Relaxed surfaces of In4As3P (P-43m)

Miller indices refer to the conventional cell with roughly a = 6.1 Å. A slab's termination, or an adsorbate's site, needn't be the most stable one. Unless it was free, the lattice is the bulk crystal's, which may come from another functional.

A (110) slab (9 As, 12 In and 3 P atoms), relaxed in r2SCAN+rVV10 with the first 8 atoms held:
24
Lattice="6.032 0 0 0 8.5305 0 0 0 25.0372" pbc="T T F"
P 0 0 11.435
In 4.548 2.099 11.435
As 0 4.265 11.435
In 4.548 6.432 11.435
In 1.484 0 13.534
As 3.016 2.133 13.568
In 1.484 4.265 13.602
As 3.016 6.398 13.568
As 0.21 0 6.891
P 0.153 4.265 7.007
In 4.95 2.149 7.606
In 4.95 6.381 7.606
In 1.462 4.265 9.215
In 1.416 0 9.259
As 2.981 2.119 9.309
As 2.981 6.411 9.309
As 5.991 0 15.686
P 5.986 4.265 15.669
In 4.491 2.173 15.789
In 4.491 6.358 15.789
In 1.85 4.265 17.339
In 1.947 0 17.367
As 3.187 2.166 18.103
As 3.187 6.364 18.103

A (100) slab (18 As, 24 In and 6 P atoms), relaxed in r2SCAN+rVV10:
48
Lattice="6.032 0 0 0 12.0639 0 0 0 32.4359" pbc="T T F"
As 0.68 9.565 7.112
As 2.464 11.301 7.111
In 4.62 10.473 8.607
In 3.693 5.581 8.772
In 1.413 7.789 8.914
In 1.793 0.912 8.981
As 3.059 3.037 9.902
P 5.99 6.024 10.095
P 5.887 12.022 10.284
As 3.199 9.036 10.351
In 1.451 4.429 11.52
In 4.473 1.594 11.646
In 1.48 10.554 11.693
In 4.649 7.425 11.801
As 2.998 0.036 13.192
As 6.014 3.034 13.189
As 2.981 5.915 13.151
As 0.056 9.023 13.273
In 1.445 1.482 14.728
In 1.543 7.448 14.737
In 4.541 10.587 14.71
In 4.531 4.531 14.757
As 2.987 2.989 16.23
P 0.01 6.017 16.219
As 3.045 9.021 16.206
P 6.022 12.049 16.217
In 4.489 1.416 17.699
In 1.491 4.555 17.726
In 4.587 7.514 17.708
In 1.501 10.563 17.679
As 5.976 2.991 19.163
As 3.034 6.068 19.244
As 0.018 9.066 19.247
As 3.051 11.947 19.285
In 1.383 1.393 20.635
In 4.552 4.522 20.743
In 1.559 7.626 20.79
In 4.581 10.461 20.916
As 2.833 3.004 22.085
P 0.145 5.99 22.152
P 0.042 12.056 22.341
As 2.973 9.069 22.533
In 4.619 1.757 23.522
In 4.239 6.944 23.454
In 2.339 11.613 23.664
In 1.412 4.441 23.828
As 5.352 3.533 25.324
As 3.568 5.27 25.324

A (331) slab (24 As, 32 In and 8 P atoms), relaxed in r2SCAN+rVV10 with the first 24 atoms held:
64
Lattice="8.5305 0 0 4.2652 18.5918 0 0 0 25.751" pbc="T T F"
In 2.099 2.47 11.321
In 6.432 2.47 11.321
In 4.265 11.727 11.277
In 8.53 11.711 11.344
As 4.265 3.914 11.662
P 8.53 3.914 11.662
As 6.398 13.21 11.662
As 10.663 13.21 11.662
In 2.099 8.341 12.705
In 6.432 8.341 12.705
In 4.265 17.598 12.661
In 8.53 17.582 12.727
As 2.133 0.489 13.046
As 6.398 0.489 13.046
As 4.265 9.785 13.046
P 8.53 9.785 13.046
In 8.53 4.877 14.045
In 4.265 4.861 14.111
In 6.432 14.212 14.089
In 10.629 14.212 14.089
As 2.133 6.36 14.43
As 6.398 6.36 14.43
As 4.265 15.656 14.43
P 8.53 15.656 14.43
As 8.53 5.191 7.299
P 4.265 5.123 7.393
In 4.265 18.183 7.647
In 2.162 3.792 7.743
In 6.368 3.792 7.743
As 8.53 11.109 8.73
As 1.886 1.432 8.84
As 6.644 1.432 8.84
P 4.265 10.998 8.81
In 4.265 0.529 9.01
In 6.392 9.661 9.092
In 10.669 9.661 9.092
In 4.265 5.878 9.85
In 8.53 5.812 9.884
As 8.53 16.709 10.132
P 4.265 16.846 10.137
As 2.118 7.332 10.262
As 6.412 7.332 10.262
In 6.284 15.383 10.348
In 10.777 15.383 10.348
In 8.53 10.834 15.439
In 4.265 11.02 15.472
In 2.176 1.44 15.567
In 6.354 1.44 15.567
P 4.265 2.914 15.774
As 8.53 2.91 15.795
As 6.45 12.423 15.983
As 10.611 12.423 15.983
In 8.53 17.121 16.487
In 4.265 17.203 16.523
P 4.265 8.728 16.622
In 2.042 7.485 16.915
In 6.488 7.485 16.915
As 8.53 9.057 17.375
As 6.428 18.237 17.525
As 10.633 18.237 17.525
In 4.265 4.493 17.775
In 8.53 4.547 17.849
As 2.165 5.59 18.807
As 6.366 5.59 18.807

A (211) slab (15 As, 20 In and 5 P atoms), relaxed in r2SCAN+rVV10 with the first 16 atoms held:
40
Lattice="8.5305 0 0 0 10.4477 0 0 0 25.4214" pbc="T T F"
In 0 2.626 10.824
As 0 0 10.864
P 4.265 0 10.864
In 4.265 2.57 10.864
As 2.133 3.483 12.095
As 6.398 3.483 12.095
In 2.099 6.108 12.115
In 6.432 6.108 12.115
P 0 6.965 13.326
As 4.265 6.965 13.326
In 0 9.535 13.326
In 4.265 9.591 13.287
As 2.133 0 14.558
As 6.398 0 14.558
In 2.167 2.626 14.577
In 6.364 2.626 14.577
As 1.248 10.281 7.102
As 7.283 10.281 7.102
In 4.265 6.286 7.479
In 2.033 2.193 7.781
In 6.498 2.193 7.781
As 4.265 3.455 8.327
P 0 3.624 8.428
In 0 6.136 9.025
As 2.369 6.923 9.577
As 6.161 6.923 9.577
In 2.119 9.568 9.61
In 6.412 9.568 9.61
As 0 3.696 15.727
P 4.265 3.661 15.689
In 4.265 6.396 15.925
In 0 6.492 15.883
In 2.139 9.438 17.08
In 6.392 9.438 17.08
In 0 1.834 17.395
In 4.265 1.918 17.38
As 2.127 6.84 17.355
As 6.404 6.84 17.355
P 0 10.176 18.457
As 4.265 10.254 18.61

A (310) slab (36 As, 48 In and 12 P atoms), relaxed in r2SCAN+rVV10:
96
Lattice="12.0639 0 0 0 19.0747 0 0 0 25.8458" pbc="T T F"
As 11.376 3.136 7.295
P 11.425 12.679 7.378
As 9.596 1.491 7.836
As 3.083 10.629 7.806
As 9.752 11.06 7.777
As 3.108 1.175 7.857
In 2.037 8.275 7.937
In 2.114 17.869 7.9
In 10.875 5.299 8.634
In 4.059 6.425 8.634
In 10.867 14.768 8.627
In 4.078 15.986 8.631
As 6.281 17.323 8.817
P 6.161 7.745 8.877
In 1.325 12.132 9.022
As 11.912 17.133 9.042
In 1.274 2.586 9.078
P 11.947 7.56 9.122
In 8.072 12.155 9.435
In 7.959 2.678 9.463
In 4.623 0.121 9.795
In 4.587 9.599 9.766
In 10.54 9.619 9.945
In 10.488 0.143 9.995
As 2.843 4.591 10.047
As 2.839 14.162 10.043
As 8.926 4.919 10.288
As 8.929 14.431 10.295
P 6.046 1.94 10.947
As 6.048 11.473 10.926
In 7.312 6.921 10.953
In 7.306 16.406 11.017
P 12.013 1.861 11.149
In 1.424 6.625 11.058
In 1.368 16.149 11.064
As 12.034 11.416 11.164
As 3.021 8.616 11.785
As 3.013 18.131 11.751
In 4.471 3.752 11.941
As 9.039 8.674 11.916
In 4.483 13.375 11.943
As 9.046 18.175 11.942
In 10.519 3.746 12.091
In 10.51 13.35 12.141
In 1.496 0.884 12.899
In 7.54 1.039 12.868
As 5.956 5.726 12.854
In 7.528 10.561 12.947
P 5.958 15.261 12.865
As 11.988 5.718 12.992
In 1.508 10.405 12.977
P 11.99 15.258 12.98
In 4.478 17.169 13.705
In 4.487 7.699 13.755
As 3.007 2.771 13.93
In 10.503 7.693 13.905
As 3.014 12.345 13.904
In 10.515 17.145 13.903
As 9.053 2.829 14.061
As 9.045 12.388 14.095
As 6.002 0.029 14.682
P 5.981 9.584 14.697
In 7.456 4.82 14.788
In 1.274 14.113 14.829
In 7.399 14.371 14.782
In 1.28 4.523 14.893
P 0.014 9.505 14.899
As 0.016 19.047 14.92
As 2.894 6.526 15.558
As 2.897 16.089 15.55
As 8.875 6.854 15.798
As 8.871 16.358 15.803
In 4.508 1.826 15.901
In 4.456 11.302 15.851
In 10.619 1.846 16.08
In 10.655 11.324 16.051
In 1.927 8.767 16.383
In 2.04 18.365 16.41
P 5.915 3.885 16.723
In 7.306 8.859 16.768
As 5.88 13.387 16.804
In 7.356 18.388 16.824
P 0.129 3.699 16.969
As 0.249 13.196 17.029
In 10.091 5.02 17.212
In 4.843 6.146 17.212
In 10.11 14.533 17.215
In 4.835 15.751 17.219
In 8.069 3.169 17.909
In 8.146 12.65 17.946
As 9.115 0.816 18.04
As 3.564 9.954 18.01
As 9.14 10.27 17.989
As 3.72 0.385 18.069
P 5.393 17.84 18.468
As 5.344 8.309 18.551

A (110) slab (18 As, 24 In and 6 P atoms), relaxed in r2SCAN+rVV10:
48
Lattice="8.5305 0 0 0 12.0639 0 0 0 27.2039" pbc="T T F"
As 2.18 8.947 6.921
As 6.35 8.947 6.921
In 0 10.049 7.686
In 4.265 10.186 7.756
As 0 5.875 8.969
P 4.265 5.954 9.059
In 2.158 7.381 9.133
In 6.372 7.381 9.133
As 0 0.078 9.315
P 4.265 0.081 9.411
In 2.161 1.385 9.892
In 6.37 1.385 9.892
In 0 4.849 11.328
In 4.265 4.825 11.273
As 2.111 9.076 11.305
As 6.419 9.076 11.305
As 2.13 3.268 11.607
As 6.4 3.268 11.607
In 0 10.62 11.608
In 4.265 10.556 11.572
In 2.096 7.654 13.504
In 6.434 7.654 13.504
P 0 0.127 13.634
As 4.265 0.117 13.633
As 4.265 6.149 13.571
P 0 6.159 13.569
In 2.096 1.622 13.699
In 6.434 1.622 13.699
In 4.265 4.524 15.631
In 0 4.588 15.596
As 2.13 9.3 15.597
As 6.4 9.3 15.597
As 2.111 3.044 15.899
As 6.419 3.044 15.899
In 0 10.88 15.876
In 4.265 10.857 15.931
In 2.161 7.416 17.312
In 6.37 7.416 17.312
P 4.265 6.113 17.793
As 0 6.11 17.889
In 2.158 1.349 18.071
In 6.372 1.349 18.071
P 4.265 11.986 18.144
As 0 11.907 18.235
In 4.265 4.154 19.447
In 0 4.017 19.518
As 2.18 2.915 20.283
As 6.35 2.915 20.283
